Relaxed point defects in CoAs3 (Im-3)

Each is one defect in a periodic cell, named by the atoms that it adds and removes. Nearby atoms may have rearranged, and its site needn't be the most stable one. Unless it was free, the lattice is the bulk crystal's, which may come from another functional.

As in place of one Co atom (As49Co15, charge +2), loosely relaxed in r2SCAN:
64
Lattice="-8.2001 -8.2001 0 -8.2001 0 -8.2001 0 -8.2001 -8.2001" pbc="T T T"
As -12.292 -11.042 -15.129
As -14.356 -14.356 -14.356
Co -10.257 -10.256 -14.356
As -8.222 -9.469 -13.583
As -9.486 -12.307 -13.545
As -8.365 -7.045 -13.514
As -11.044 -15.12 -12.305
As -13.541 -9.484 -12.299
As -11.078 -9.507 -12.299
As -5.269 -7.017 -12.141
As -9.506 -12.311 -11.08
As -15.127 -12.296 -11.044
As -8.208 -9.461 -10.992
As -8.212 -6.984 -10.968
Co -10.256 -14.356 -10.257
Co -14.357 -10.257 -10.256
Co -10.262 -10.262 -10.262
Co -6.156 -10.255 -10.255
Co -10.255 -6.157 -10.255
Co -6.162 -6.155 -10.231
As -12.305 -13.541 -9.482
As -12.307 -11.075 -9.514
As -13.585 -8.217 -9.468
As -10.998 -8.208 -9.457
As -5.391 -8.213 -9.438
As -2.805 -8.202 -9.433
As -7.042 -13.495 -8.371
As -9.468 -13.593 -8.209
As -9.461 -11 -8.214
As -6.988 -10.956 -8.226
As -9.428 -5.398 -8.206
As -6.964 -5.409 -8.187
As -9.434 -2.804 -8.214
As -6.972 -2.829 -8.213
As -13.504 -8.372 -7.039
As -10.962 -8.21 -6.987
As -5.402 -8.196 -6.96
As -2.826 -8.204 -6.968
As -12.146 -5.265 -6.999
As -4.117 -5.354 -6.903
As -4.101 -2.878 -6.929
Co -10.256 -10.255 -6.157
Co -6.158 -10.233 -6.159
Co -10.233 -6.155 -6.165
Co -6.156 -6.156 -6.156
Co -6.157 -2.078 -6.152
Co -2.079 -6.156 -6.148
As -8.214 -9.433 -5.382
As -8.195 -6.957 -5.409
As -6.91 -4.116 -5.35
As -7.009 -12.14 -5.273
As -1.351 -4.101 -5.326
As -5.346 -6.903 -4.125
As -2.883 -6.912 -4.106
As -5.324 -1.357 -4.086
As -2.851 -1.311 -4.099
As -6.92 -4.099 -2.873
As -1.314 -4.106 -2.856
As -8.206 -9.437 -2.797
As -8.207 -6.971 -2.831
Co -6.151 -6.158 -2.081
Co -2.052 -2.052 -2.052
As -4.099 -5.329 -1.345
As -4.105 -2.851 -1.319

As in place of one Co atom (As49Co15, charge +4, atomic moments summing to 1.6 μB), relaxed in r2SCAN:
64
Lattice="-8.2001 -8.2001 0 -8.2001 0 -8.2001 0 -8.2001 -8.2001" pbc="T T T"
As -12.292 -11.027 -15.128
As -14.357 -14.356 -14.356
Co -10.256 -10.256 -14.356
As -8.219 -9.485 -13.585
As -9.49 -12.307 -13.54
As -8.387 -7.05 -13.49
As -11.033 -15.115 -12.304
As -13.539 -9.478 -12.299
As -11.078 -9.506 -12.297
As -5.261 -7.036 -12.121
As -9.509 -12.309 -11.08
As -15.133 -12.292 -11.034
As -8.207 -9.462 -10.996
As -8.212 -6.982 -10.95
Co -10.257 -14.357 -10.257
Co -14.355 -10.255 -10.256
Co -10.26 -10.262 -10.261
Co -6.155 -10.255 -10.256
Co -10.257 -6.157 -10.256
Co -6.161 -6.156 -10.24
As -12.305 -13.541 -9.48
As -12.304 -11.076 -9.515
As -13.579 -8.217 -9.478
As -10.997 -8.208 -9.457
As -5.387 -8.221 -9.43
As -2.803 -8.205 -9.433
As -7.053 -13.475 -8.391
As -9.481 -13.599 -8.209
As -9.46 -11.003 -8.218
As -6.983 -10.937 -8.225
As -9.427 -5.396 -8.21
As -6.96 -5.413 -8.183
As -9.433 -2.807 -8.215
As -6.972 -2.832 -8.214
As -13.482 -8.4 -7.052
As -10.942 -8.215 -6.987
As -5.399 -8.191 -6.954
As -2.823 -8.206 -6.972
As -12.126 -5.261 -7.023
As -4.121 -5.358 -6.901
As -4.093 -2.882 -6.933
Co -10.255 -10.256 -6.156
Co -6.151 -10.241 -6.16
Co -10.245 -6.161 -6.157
Co -6.157 -6.155 -6.156
Co -2.069 -6.151 -6.156
Co -6.16 -2.07 -6.152
As -8.219 -9.43 -5.379
As -8.192 -6.954 -5.411
As -6.914 -4.12 -5.358
As -7.03 -12.111 -5.26
As -1.37 -4.098 -5.325
As -5.353 -6.898 -4.129
As -2.886 -6.917 -4.102
As -5.328 -1.374 -4.087
As -2.852 -1.311 -4.094
As -6.926 -4.089 -2.882
As -1.315 -4.106 -2.855
As -8.208 -9.435 -2.797
As -8.208 -6.971 -2.833
Co -6.153 -6.155 -2.072
Co -2.05 -2.051 -2.051
As -4.101 -5.33 -1.362
As -4.104 -2.85 -1.317

As in place of one Co atom (As49Co15, charge +3, atomic moments summing to 0.8 μB), loosely relaxed in r2SCAN:
64
Lattice="-8.2001 -8.2001 0 -8.2001 0 -8.2001 0 -8.2001 -8.2001" pbc="T T T"
As -12.298 -11.029 -15.123
As -14.357 -14.355 -14.356
Co -10.256 -10.257 -14.356
As -8.215 -9.483 -13.59
As -9.488 -12.309 -13.54
As -8.384 -7.049 -13.491
As -11.046 -15.122 -12.3
As -13.539 -9.478 -12.3
As -11.078 -9.509 -12.297
As -5.274 -7.017 -12.133
As -9.508 -12.311 -11.078
As -15.135 -12.292 -11.038
As -8.205 -9.462 -10.995
As -8.208 -6.98 -10.948
Co -10.257 -14.357 -10.257
Co -14.355 -10.255 -10.256
Co -10.26 -10.261 -10.261
Co -6.155 -10.255 -10.256
Co -10.257 -6.157 -10.256
Co -6.163 -6.153 -10.226
As -12.304 -13.543 -9.478
As -12.304 -11.075 -9.511
As -13.577 -8.217 -9.474
As -10.996 -8.207 -9.456
As -5.383 -8.215 -9.44
As -2.804 -8.204 -9.434
As -7.039 -13.494 -8.38
As -9.468 -13.592 -8.214
As -9.459 -11.002 -8.214
As -6.987 -10.956 -8.226
As -9.429 -5.395 -8.208
As -6.961 -5.411 -8.183
As -9.432 -2.804 -8.215
As -6.972 -2.833 -8.213
As -13.499 -8.379 -7.052
As -10.96 -8.216 -6.987
As -5.405 -8.194 -6.96
As -2.825 -8.205 -6.972
As -12.129 -5.263 -7.022
As -4.116 -5.358 -6.901
As -4.096 -2.882 -6.927
Co -10.256 -10.256 -6.156
Co -6.154 -10.237 -6.158
Co -10.252 -6.161 -6.157
Co -6.157 -6.155 -6.156
Co -2.062 -6.151 -6.156
Co -6.158 -2.074 -6.154
As -8.216 -9.429 -5.385
As -8.197 -6.954 -5.411
As -6.908 -4.116 -5.352
As -7.013 -12.132 -5.261
As -1.352 -4.097 -5.326
As -5.352 -6.9 -4.129
As -2.884 -6.918 -4.105
As -5.324 -1.354 -4.086
As -2.853 -1.311 -4.097
As -6.929 -4.094 -2.871
As -1.316 -4.107 -2.856
As -8.207 -9.436 -2.801
As -8.209 -6.969 -2.835
Co -6.151 -6.156 -2.087
Co -2.05 -2.053 -2.051
As -4.104 -5.332 -1.364
As -4.106 -2.85 -1.317

As in place of one Co atom (As49Co15, charge +5, atomic moments summing to 0.8 μB), relaxed in r2SCAN:
64
Lattice="-8.2001 -8.2001 0 -8.2001 0 -8.2001 0 -8.2001 -8.2001" pbc="T T T"
As -14.357 -14.356 -14.356
Co -10.256 -10.256 -14.356
As -8.214 -9.496 -13.592
As -9.493 -12.309 -13.538
As -8.4 -7.046 -13.477
As -11.036 -15.118 -12.299
As -13.54 -9.471 -12.301
As -11.08 -9.505 -12.297
As -5.265 -7.037 -12.118
As -9.511 -12.308 -11.079
As -8.203 -9.464 -11.003
As -6.946 -4.092 -11.03
As -8.209 -6.976 -10.94
Co -10.257 -14.357 -10.256
Co -14.355 -10.255 -10.256
Co -10.261 -10.26 -10.262
Co -6.155 -10.255 -10.256
Co -10.257 -6.157 -10.256
Co -6.164 -6.159 -10.232
As -12.305 -13.544 -9.478
As -12.302 -11.078 -9.509
As -13.567 -8.219 -9.482
As -10.996 -8.207 -9.456
As -5.375 -8.226 -9.431
As -2.801 -8.206 -9.433
As -7.049 -13.474 -8.395
As -9.477 -13.596 -8.214
As -9.46 -11.004 -8.219
As -6.984 -10.943 -8.224
As -9.43 -5.392 -8.21
As -6.956 -5.42 -8.178
As -9.431 -2.808 -8.214
As -6.972 -2.84 -8.212
As -13.481 -8.408 -7.062
As -10.946 -8.221 -6.988
As -5.397 -8.189 -6.951
As -2.82 -8.203 -6.975
As -12.113 -5.265 -7.036
As -4.098 -11.015 -6.92
As -4.119 -5.36 -6.902
As -4.089 -2.884 -6.932
Co -10.256 -10.256 -6.156
Co -6.15 -10.241 -6.16
Co -6.156 -6.155 -6.156
Co -2.052 -6.142 -6.163
Co -6.162 -2.069 -6.152
Co -10.262 -6.17 -6.149
As -8.223 -9.427 -5.38
As -8.194 -6.952 -5.411
As -6.915 -4.122 -5.361
As -1.366 -4.092 -5.325
As -7.031 -12.102 -5.25
As -5.357 -6.891 -4.134
As -2.883 -6.921 -4.103
As -5.328 -1.368 -4.088
As -2.852 -1.309 -4.092
As -6.937 -4.084 -2.881
As -1.316 -4.108 -2.856
As -8.21 -9.434 -2.803
As -8.208 -6.968 -2.835
Co -6.15 -6.152 -2.08
Co -2.049 -2.054 -2.05
As -4.105 -5.336 -1.372
As -4.109 -2.849 -1.309
